Relaxed structures: Fm-3m Ag(111) on R-3c TeO3(01-12)

10 cells of Ag(111) on 3 of TeO3(01-12), with [1-21] along [01-1-1]; the film is strained by +3.6% and +1.5% in the plane and −1.8% along its normal. The learned potential PET-MAD placed the film on the substrate, for up to three pairs of terminations. DFT then relaxed up to 6 Å on each side of the interface, with the rest of the substrate held and the rest of the film rigid, and the same atoms of each slab alone.

The interface (Ag50O108Te36), relaxed in r2SCAN+rVV10:
194
Lattice="0 5.1811 0 -14.6491 0 0 0 0 44.8" pbc="T T F"
O -12.841 4.127 6.523
O -7.958 4.127 6.523
O -3.075 4.127 6.523
O -11.181 2.418 7.694
O -6.298 2.418 7.694
O -1.415 2.418 7.694
O -10.513 5.045 7.797
O -5.63 5.045 7.797
O -0.747 5.045 7.797
Te -12.195 4.055 8.198
Te -7.312 4.055 8.198
Te -2.429 4.055 8.198
Te -9.78 1.45 8.547
Te -4.897 1.45 8.547
Te -0.014 1.45 8.547
O -13.001 0.573 8.832
O -8.118 0.573 8.832
O -3.235 0.573 8.832
O -13.738 3.06 8.927
O -8.855 3.06 8.927
O -3.972 3.06 8.927
O -11.514 3.898 10.065
O -6.631 3.898 10.065
O -1.748 3.898 10.065
O -10.563 1.294 10.231
O -5.68 1.294 10.231
O -0.796 1.294 10.231
O -13.081 2.102 11.406
O -8.198 2.102 11.406
O -3.315 2.102 11.406
O -13.793 4.711 11.39
O -8.91 4.711 11.39
O -4.027 4.711 11.39
Te -12.205 3.747 11.9
Te -7.322 3.747 11.9
Te -2.439 3.747 11.9
Te -14.645 1.151 11.979
Te -9.762 1.151 11.979
Te -4.879 1.151 11.979
O -11.33 0.186 12.455
O -6.447 0.186 12.455
O -1.564 0.186 12.455
O -10.644 2.777 12.455
O -5.761 2.777 12.455
O -0.878 2.777 12.455
O -13.963 1.013 13.73
O -9.08 1.013 13.73
O -4.197 1.013 13.73
O -12.894 3.604 13.73
O -8.011 3.604 13.73
O -3.128 3.604 13.73
O -11.33 1.84 15.005
O -6.447 1.84 15.005
O -1.564 1.84 15.005
O -10.644 4.431 15.005
O -5.761 4.431 15.005
O -0.878 4.431 15.005
Te -9.766 0.869 15.504
Te -4.883 0.869 15.504
Te 0 0.869 15.504
Te -12.208 3.459 15.504
Te -7.325 3.459 15.504
Te -2.442 3.459 15.504
O -13.772 2.487 16.003
O -8.889 2.487 16.003
O -4.005 2.487 16.003
O -13.085 5.078 16.003
O -8.202 5.078 16.003
O -3.319 5.078 16.003
O -10.453 0.724 17.278
O -5.57 0.724 17.278
O -0.687 0.724 17.278
O -11.521 3.314 17.278
O -6.638 3.314 17.278
O -1.755 3.314 17.278
O -13.085 1.551 18.553
O -8.202 1.551 18.553
O -3.319 1.551 18.553
O -13.772 4.141 18.553
O -8.889 4.141 18.553
O -4.005 4.141 18.553
Te -9.766 0.579 19.052
Te -4.883 0.579 19.052
Te 0 0.579 19.052
Te -12.208 3.17 19.052
Te -7.325 3.17 19.052
Te -2.442 3.17 19.052
O -10.644 2.198 19.551
O -5.761 2.198 19.551
O -0.878 2.198 19.551
O -11.33 4.788 19.551
O -6.447 4.788 19.551
O -1.564 4.788 19.551
O -13.963 0.434 20.826
O -9.08 0.434 20.826
O -4.197 0.434 20.826
O -12.894 3.025 20.826
O -8.011 3.025 20.826
O -3.128 3.025 20.826
O -11.33 1.261 22.101
O -6.447 1.261 22.101
O -1.564 1.261 22.101
O -10.644 3.852 22.101
O -5.761 3.852 22.101
O -0.878 3.852 22.101
Te -9.766 0.291 22.601
Te -4.882 0.292 22.604
Te -0.001 0.291 22.599
Te -12.204 2.88 22.62
Te -7.318 2.879 22.622
Te -2.435 2.88 22.622
O -13.785 1.926 23.092
O -8.894 1.916 23.107
O -4.02 1.927 23.092
O -13.073 4.513 23.093
O -8.192 4.51 23.099
O -3.305 4.516 23.09
O -10.488 0.177 24.37
O -5.606 0.172 24.374
O -0.725 0.166 24.363
O -6.62 2.741 24.434
O -11.496 2.756 24.424
O -1.732 2.751 24.423
O -12.991 0.839 25.443
O -8.1 0.801 25.532
O -3.223 0.832 25.456
O -13.818 3.487 25.504
O -8.957 3.456 25.492
O -4.062 3.465 25.472
Te -14.547 5.129 26.072
Te -9.682 5.092 26.08
Te -4.769 5.102 26.079
Te -12.269 2.506 26.162
Te -7.378 2.512 26.181
Te -2.503 2.503 26.168
O -0.741 1.547 26.733
O -10.507 1.502 26.802
O -5.62 1.506 26.797
O -6.278 4.149 26.808
O -11.227 4.152 26.765
O -1.406 4.164 26.777
O -3.902 4.918 27.805
O -13.75 5.089 27.84
O -8.971 4.821 27.87
Ag -12.018 1.068 28.913
Ag -6.221 1.066 29.01
Ag -1.81 3.848 29.037
Ag -0.472 1.25 29.069
Ag -3.23 1.385 29.056
Ag -13.45 3.433 29.147
Ag -7.576 3.633 29.077
Ag -10.658 3.726 29.052
Ag -9.171 1.372 29.152
Ag -4.873 3.599 29.189
Ag -10.629 0.25 31.34
Ag -13.536 0.259 31.3
Ag -7.655 0.251 31.334
Ag -4.735 0.285 31.34
Ag -1.82 0.284 31.359
Ag -12.028 2.781 31.358
Ag -6.234 2.791 31.385
Ag -9.144 2.9 31.39
Ag -3.253 2.889 31.372
Ag -0.373 2.863 31.37
Ag -13.532 1.968 33.658
Ag -10.602 1.968 33.658
Ag -7.672 1.968 33.658
Ag -4.742 1.968 33.658
Ag -1.813 1.968 33.658
Ag -12.067 4.558 33.658
Ag -9.137 4.558 33.658
Ag -6.207 4.558 33.658
Ag -3.278 4.558 33.658
Ag -0.348 4.558 33.658
Ag -12.066 1.093 35.959
Ag -9.136 1.093 35.959
Ag -6.206 1.093 35.959
Ag -3.276 1.093 35.959
Ag -0.347 1.093 35.959
Ag -13.531 3.684 35.959
Ag -10.601 3.684 35.959
Ag -7.671 3.684 35.959
Ag -4.741 3.684 35.959
Ag -1.812 3.684 35.959
Ag -13.531 0.223 38.266
Ag -10.601 0.223 38.266
Ag -7.671 0.223 38.266
Ag -4.741 0.223 38.266
Ag -1.812 0.223 38.266
Ag -12.066 2.813 38.266
Ag -9.136 2.813 38.266
Ag -6.206 2.813 38.266
Ag -3.276 2.813 38.266
Ag -0.347 2.813 38.266

The strained slab of Fm-3m Ag(111) alone (Ag50), relaxed in r2SCAN+rVV10:
50
Lattice="0 5.1811 0 -14.6491 0 0 0 0 22.4" pbc="T T F"
Ag -12.076 1.148 6.595
Ag -9.148 1.148 6.595
Ag -6.212 1.148 6.595
Ag -3.283 1.149 6.595
Ag -0.354 1.148 6.596
Ag -13.536 3.737 6.596
Ag -10.606 3.739 6.594
Ag -7.674 3.74 6.595
Ag -4.745 3.739 6.595
Ag -1.816 3.741 6.596
Ag -13.535 0.263 8.9
Ag -10.604 0.26 8.9
Ag -7.673 0.263 8.898
Ag -4.743 0.261 8.9
Ag -1.814 0.262 8.899
Ag -12.068 2.853 8.9
Ag -9.138 2.854 8.899
Ag -6.209 2.852 8.899
Ag -3.28 2.852 8.9
Ag -0.35 2.852 8.899
Ag -13.533 1.965 11.197
Ag -10.603 1.965 11.197
Ag -7.673 1.965 11.197
Ag -4.743 1.965 11.197
Ag -1.813 1.965 11.197
Ag -12.068 4.556 11.197
Ag -9.138 4.556 11.197
Ag -6.208 4.556 11.197
Ag -3.278 4.556 11.197
Ag -0.348 4.556 11.197
Ag -12.067 1.091 13.499
Ag -9.137 1.091 13.499
Ag -6.207 1.091 13.499
Ag -3.277 1.091 13.499
Ag -0.347 1.091 13.499
Ag -13.531 3.681 13.499
Ag -10.602 3.681 13.499
Ag -7.672 3.681 13.499
Ag -4.742 3.681 13.499
Ag -1.812 3.681 13.499
Ag -13.531 0.22 15.806
Ag -10.602 0.22 15.806
Ag -7.672 0.22 15.806
Ag -4.742 0.22 15.806
Ag -1.812 0.22 15.806
Ag -12.067 2.811 15.806
Ag -9.137 2.811 15.806
Ag -6.207 2.811 15.806
Ag -3.277 2.811 15.806
Ag -0.347 2.811 15.806
